Relaxed structures from a DFT study of SiMe3(NMe2) adsorbed on Si(100)-(2×1), with one Cl on each dimer atom

They can include metastable forms and reference structures, such as a clean host or a free molecule. Learned potentials proposed many of the starting structures, and made any amorphous part.

A slab (C5Cl8H31NSi57), relaxed in r2SCAN+rVV10 with the first 32 atoms held:
102
Lattice="10.8715 0 0 0 10.8715 0 0 0 32" pbc="T T F"
H 0.805 0.805 5.004
H 6.24 0.804 5
H 1.913 1.913 5.004
H 7.35 1.914 5
H 3.523 3.523 5.004
H 8.958 3.522 5
H 4.63 4.63 5.004
H 10.068 4.632 5
H 0.804 6.24 5
H 6.241 6.241 5.004
H 7.348 7.348 5.004
H 1.914 7.35 5
H 3.522 8.958 5
H 8.959 8.959 5.004
H 4.632 10.068 5
H 10.066 10.066 5.004
Si 0 0 5.927
Si 5.436 0 5.927
Si 2.718 2.718 5.927
Si 8.154 2.718 5.927
Si 0 5.436 5.927
Si 5.436 5.436 5.927
Si 2.718 8.154 5.927
Si 8.154 8.154 5.927
Si 4.077 1.359 7.286
Si 9.513 1.359 7.286
Si 1.359 4.077 7.286
Si 6.795 4.077 7.286
Si 4.077 6.795 7.286
Si 9.513 6.795 7.286
Si 1.359 9.513 7.286
Si 6.795 9.513 7.286
Si 8.132 0.022 8.643
Si 5.457 2.696 8.642
Si 10.849 2.74 8.644
Si 8.175 5.415 8.643
Si 2.696 5.458 8.643
Si 0.021 8.133 8.642
Si 5.414 8.176 8.644
Si 2.739 10.851 8.643
Si 1.359 1.359 9.924
Si 4.077 4.076 9.922
Si 6.795 6.795 9.925
Si 9.512 9.512 9.923
Si 6.795 1.361 10.078
Si 9.511 4.078 10.079
Si 1.357 6.795 10.077
Si 4.076 9.514 10.078
Si -0.001 -0.001 11.246
Si 2.718 2.718 11.245
Si 5.435 5.434 11.245
Si 8.154 8.155 11.247
Si 5.435 0.003 11.474
Si 8.152 2.72 11.476
Si 10.869 5.438 11.476
Si 2.715 8.155 11.472
Si 9.578 1.295 12.725
Si 4.012 1.428 12.728
Si 1.423 4.012 12.724
Si 6.728 4.144 12.731
Si 4.141 6.731 12.718
Si 9.446 6.861 12.732
Si 6.858 9.448 12.723
Si 1.292 9.578 12.728
Si 2.214 0.504 13.937
Si 0.503 2.215 13.939
Si 4.928 3.228 13.943
Si 3.218 4.938 13.933
Si 7.641 5.948 13.941
Si 5.931 7.655 13.936
Si 10.365 8.66 13.944
Si 8.654 10.37 13.936
Cl 0.004 2.713 15.875
Cl 5.413 2.736 15.883
Cl 2.711 5.444 15.867
Cl 8.122 5.47 15.888
Cl 5.432 8.129 15.877
Cl 10.849 8.176 15.889
Cl 2.716 10.868 15.87
Cl 8.154 10.867 15.873
H 5.487 10.826 17.382
H 2.874 7.975 17.856
H 7.684 8.459 18.005
H 4.553 6.214 18.153
C 5.497 0.116 18.461
H 3.13 9.544 18.627
H 4.544 0.571 18.741
H 6.278 0.85 18.682
C 3.306 8.473 18.735
N 4.723 8.192 18.834
H 6.059 6.582 18.993
C 4.987 6.776 18.99
C 7.572 8.796 19.038
H 8.286 9.609 19.199
Si 5.839 9.4 19.389
H 2.746 8.125 19.618
H 7.867 7.976 19.697
H 4.559 6.367 19.918
C 5.67 9.742 21.226
H 4.663 10.088 21.471
H 6.372 10.512 21.556
H 5.863 8.843 21.817

A slab (C5Cl8H31NSi57), relaxed in r2SCAN+rVV10 with the first 32 atoms held:
102
Lattice="10.8715 0 0 0 10.8715 0 0 0 32" pbc="T T F"
H 0.805 0.805 5.004
H 6.24 0.804 5
H 1.913 1.913 5.004
H 7.35 1.914 5
H 3.523 3.523 5.004
H 8.958 3.522 5
H 4.63 4.63 5.004
H 10.068 4.632 5
H 0.804 6.24 5
H 6.241 6.241 5.004
H 7.348 7.348 5.004
H 1.914 7.35 5
H 3.522 8.958 5
H 8.959 8.959 5.004
H 4.632 10.068 5
H 10.066 10.066 5.004
Si 0 0 5.927
Si 5.436 0 5.927
Si 2.718 2.718 5.927
Si 8.154 2.718 5.927
Si 0 5.436 5.927
Si 5.436 5.436 5.927
Si 2.718 8.154 5.927
Si 8.154 8.154 5.927
Si 4.077 1.359 7.286
Si 9.513 1.359 7.286
Si 1.359 4.077 7.286
Si 6.795 4.077 7.286
Si 4.077 6.795 7.286
Si 9.513 6.795 7.286
Si 1.359 9.513 7.286
Si 6.795 9.513 7.286
Si 8.131 0.023 8.642
Si 5.458 2.697 8.641
Si 10.85 2.74 8.644
Si 8.174 5.416 8.643
Si 2.696 5.458 8.642
Si 0.021 8.132 8.641
Si 5.413 8.177 8.644
Si 2.74 10.85 8.643
Si 1.359 1.359 9.923
Si 4.078 4.078 9.919
Si 6.793 6.797 9.926
Si 9.512 9.512 9.92
Si 6.793 1.36 10.075
Si 9.511 4.079 10.077
Si 1.359 6.797 10.075
Si 4.076 9.514 10.079
Si 2.721 2.721 11.241
Si 5.432 5.437 11.246
Si 8.153 8.158 11.247
Si 10.869 10.869 11.242
Si 5.436 0.003 11.475
Si 8.15 2.72 11.471
Si 10.87 5.44 11.471
Si 2.715 8.155 11.475
Si 9.576 1.295 12.716
Si 4.012 1.428 12.726
Si 1.425 4.014 12.715
Si 6.725 4.143 12.725
Si 4.137 6.731 12.729
Si 9.448 6.865 12.726
Si 6.86 9.453 12.729
Si 1.291 9.579 12.726
Si 2.208 0.511 13.929
Si 0.498 2.221 13.922
Si 4.929 3.225 13.944
Si 3.214 4.932 13.94
Si 7.646 5.944 13.931
Si 5.936 7.654 13.936
Si 10.365 8.662 13.944
Si 8.658 10.377 13.941
Cl 2.698 0.021 15.872
Cl 8.177 0.021 15.878
Cl 0.02 2.704 15.863
Cl 5.426 2.741 15.884
Cl 2.699 5.417 15.877
Cl 8.136 5.451 15.868
Cl 5.444 8.146 15.876
Cl 10.85 8.165 15.884
H 8.279 2.938 17.584
H 10.645 5.336 17.578
H 0.411 0.641 18.047
H 2.113 2.373 18.04
C 8.217 3.196 18.643
C 10.385 5.397 18.637
H 7.487 4.004 18.745
H 9.566 6.115 18.736
H 9.72 0.951 18.804
H 1.782 3.93 18.802
C 10.79 1.145 18.888
N 0.187 2.567 18.85
C 1.604 2.857 18.884
H 7.815 2.332 19.177
H 0.37 5.816 19.171
Si 9.872 3.736 19.331
H 0.281 0.672 19.814
H 2.085 2.501 19.808
C 9.718 3.897 21.193
H 8.964 4.639 21.469
H 10.665 4.207 21.643
H 9.429 2.947 21.651

A slab (C5Cl8H31NSi57), relaxed in r2SCAN+rVV10 with the first 32 atoms held:
102
Lattice="10.8715 0 0 0 10.8715 0 0 0 32" pbc="T T F"
H 0.805 0.805 5.004
H 6.24 0.804 5
H 1.913 1.913 5.004
H 7.35 1.914 5
H 3.523 3.523 5.004
H 8.958 3.522 5
H 4.63 4.63 5.004
H 10.068 4.632 5
H 0.804 6.24 5
H 6.241 6.241 5.004
H 7.348 7.348 5.004
H 1.914 7.35 5
H 3.522 8.958 5
H 8.959 8.959 5.004
H 4.632 10.068 5
H 10.066 10.066 5.004
Si 0 0 5.927
Si 5.436 0 5.927
Si 2.718 2.718 5.927
Si 8.154 2.718 5.927
Si 0 5.436 5.927
Si 5.436 5.436 5.927
Si 2.718 8.154 5.927
Si 8.154 8.154 5.927
Si 4.077 1.359 7.286
Si 9.513 1.359 7.286
Si 1.359 4.077 7.286
Si 6.795 4.077 7.286
Si 4.077 6.795 7.286
Si 9.513 6.795 7.286
Si 1.359 9.513 7.286
Si 6.795 9.513 7.286
Si 8.132 0.023 8.641
Si 5.458 2.696 8.642
Si 10.851 2.739 8.644
Si 8.176 5.414 8.644
Si 2.696 5.458 8.641
Si 0.022 8.132 8.642
Si 5.414 8.176 8.643
Si 2.74 10.85 8.645
Si 1.36 1.359 9.927
Si 4.075 4.076 9.919
Si 6.794 6.795 9.923
Si 9.514 9.515 9.919
Si 6.795 1.358 10.076
Si 9.514 4.076 10.077
Si 1.36 6.795 10.075
Si 4.077 9.513 10.079
Si 2.721 2.719 11.248
Si 5.433 5.434 11.24
Si 8.155 8.158 11.24
Si -0.001 10.87 11.248
Si 5.437 0.001 11.475
Si 8.155 2.715 11.472
Si 0.003 5.436 11.472
Si 2.717 8.152 11.475
Si 9.577 1.292 12.729
Si 4.015 1.425 12.73
Si 1.427 4.014 12.728
Si 6.729 4.142 12.716
Si 4.141 6.727 12.724
Si 9.448 6.861 12.715
Si 6.862 9.448 12.724
Si 1.293 9.575 12.729
Si 2.216 0.502 13.938
Si 0.506 2.214 13.934
Si 4.939 3.224 13.941
Si 3.225 4.932 13.944
Si 7.654 5.936 13.923
Si 5.944 7.645 13.927
Si 10.366 8.651 13.94
Si 8.658 10.365 13.944
Cl 2.712 0.008 15.876
Cl 0.009 2.715 15.872
Cl 5.454 2.74 15.878
Cl 2.739 5.425 15.885
Cl 8.14 5.46 15.864
Cl 5.448 8.136 15.867
Cl 10.852 8.138 15.877
Cl 8.165 10.849 15.886
H 5.738 5.5 17.694
H 8.015 7.923 17.711
H 8.852 3.199 17.936
H 10.495 5.01 17.879
H 10.146 6.524 18.714
H 7.328 3.438 18.79
C 8.394 3.666 18.817
N 8.611 5.097 18.804
C 10.016 5.443 18.767
C 5.737 5.654 18.774
C 7.827 7.914 18.786
H 4.993 6.424 18.997
H 6.989 8.589 18.981
H 5.391 4.732 19.247
H 8.701 8.336 19.287
Si 7.412 6.199 19.405
H 10.566 5.076 19.648
H 8.825 3.18 19.706
C 7.354 6.235 21.28
H 6.59 6.927 21.643
H 7.124 5.247 21.688
H 8.312 6.552 21.701

A slab (C5Cl8H31NSi57), relaxed in r2SCAN+rVV10 with the first 32 atoms held:
102
Lattice="10.8715 0 0 0 10.8715 0 0 0 32" pbc="T T F"
H 0.805 0.805 5.004
H 6.24 0.804 5
H 1.913 1.913 5.004
H 7.35 1.914 5
H 3.523 3.523 5.004
H 8.958 3.522 5
H 4.63 4.63 5.004
H 10.068 4.632 5
H 0.804 6.24 5
H 6.241 6.241 5.004
H 7.348 7.348 5.004
H 1.914 7.35 5
H 3.522 8.958 5
H 8.959 8.959 5.004
H 4.632 10.068 5
H 10.066 10.066 5.004
Si 0 0 5.927
Si 5.436 0 5.927
Si 2.718 2.718 5.927
Si 8.154 2.718 5.927
Si 0 5.436 5.927
Si 5.436 5.436 5.927
Si 2.718 8.154 5.927
Si 8.154 8.154 5.927
Si 4.077 1.359 7.286
Si 9.513 1.359 7.286
Si 1.359 4.077 7.286
Si 6.795 4.077 7.286
Si 4.077 6.795 7.286
Si 9.513 6.795 7.286
Si 1.359 9.513 7.286
Si 6.795 9.513 7.286
Si 8.133 0.021 8.644
Si 5.458 2.697 8.644
Si 10.85 2.74 8.642
Si 8.176 5.414 8.642
Si 2.696 5.458 8.643
Si 0.022 8.132 8.644
Si 5.414 8.176 8.642
Si 2.74 10.85 8.642
Si 1.359 1.359 9.92
Si 4.077 4.078 9.924
Si 6.796 6.796 9.92
Si 9.514 9.512 9.925
Si 6.796 1.359 10.077
Si 9.513 4.077 10.075
Si 1.36 6.795 10.079
Si 4.077 9.513 10.076
Si 0.004 0.001 11.246
Si 2.716 2.717 11.243
Si 5.438 5.439 11.243
Si 8.154 8.152 11.246
Si 8.156 2.719 11.473
Si 10.87 5.435 11.474
Si 2.72 8.156 11.475
Si 5.436 10.87 11.473
Si 9.582 1.296 12.724
Si 4.012 1.425 12.721
Si 1.423 4.011 12.724
Si 6.73 4.143 12.72
Si 4.145 6.733 12.725
Si 9.447 6.858 12.728
Si 6.859 9.445 12.725
Si 1.298 9.58 12.729
Si 2.22 0.506 13.942
Si 0.506 2.214 13.942
Si 4.933 3.221 13.929
Si 3.224 4.931 13.927
Si 7.649 5.935 13.941
Si 5.941 7.649 13.944
Si 10.37 8.657 13.936
Si 8.66 10.367 13.93
Cl 2.729 0.021 15.88
Cl 0.004 2.704 15.88
Cl 5.403 2.763 15.879
Cl 2.728 5.425 15.867
Cl 8.138 5.427 15.878
Cl 5.454 8.148 15.884
Cl 10.861 8.166 15.876
Cl 8.165 10.864 15.866
H 8.032 2.622 17.456
H 5.729 0.204 17.697
H 5.029 4.911 18.08
H 3.369 3.137 18.172
C 8.169 2.427 18.522
H 8.93 1.649 18.622
C 6.06 0.184 18.738
H 6.621 4.656 18.797
H 6.902 10.36 18.804
H 3.776 1.594 18.925
N 5.332 3.002 18.901
C 5.56 4.431 18.913
C 3.926 2.672 18.995
H 8.576 3.332 18.98
Si 6.577 1.878 19.339
H 5.251 10.636 19.341
H 5.21 4.905 19.843
H 3.474 3.02 19.937
C 6.868 1.793 21.19
H 7.661 1.083 21.438
H 7.162 2.767 21.589
H 5.965 1.478 21.72
